Relaxed crystal structures

MgTiCo4B4 (P4/mmm), relaxed in r2SCAN:
{"group": "P4/mmm", "cell": {"a": 3.405, "c": 8.191}, "sites": [["Ti", "1a", 0, 0, 0], ["Mg", "1d", 0.5, 0.5, 0.5], ["Co", "4i", 0, 0.5, 0.2466], ["B", "2h", 0.5, 0.5, 0.1131], ["B", "2g", 0, 0, 0.3804]]}

Mo3CrCo2B4 (C2), relaxed in r2SCAN:
{"group": "C2", "cell": {"a": 5.475, "b": 7.007, "c": 5.476, "beta": 110.53}, "sites": [["Cr", "2a", 0, 0.303, 0], ["Mo", "2a", 0, 0.7012, 0], ["Mo", "2b", 0, 0.7951, 0.5], ["Mo", "2b", 0, 0.2007, 0.5], ["Co", "4c", 0.2475, 0.0001, 0.2459], ["B", "4c", 0.8489, -0.0026, 0.1458], ["B", "4c", 0.3547, -0.005, 0.6512]]}

VMnCoB2 (Imm2), relaxed in r2SCAN:
{"group": "Imm2", "cell": {"a": 3.057, "b": 4.39, "c": 6.758}, "sites": [["V", "2a", 0, 0, 0.295], ["Mn", "2a", 0, 0, 0.7044], ["Co", "2b", 0, 0.5, 0.5007], ["B", "4d", 0, 0.3013, 0.0032]]}
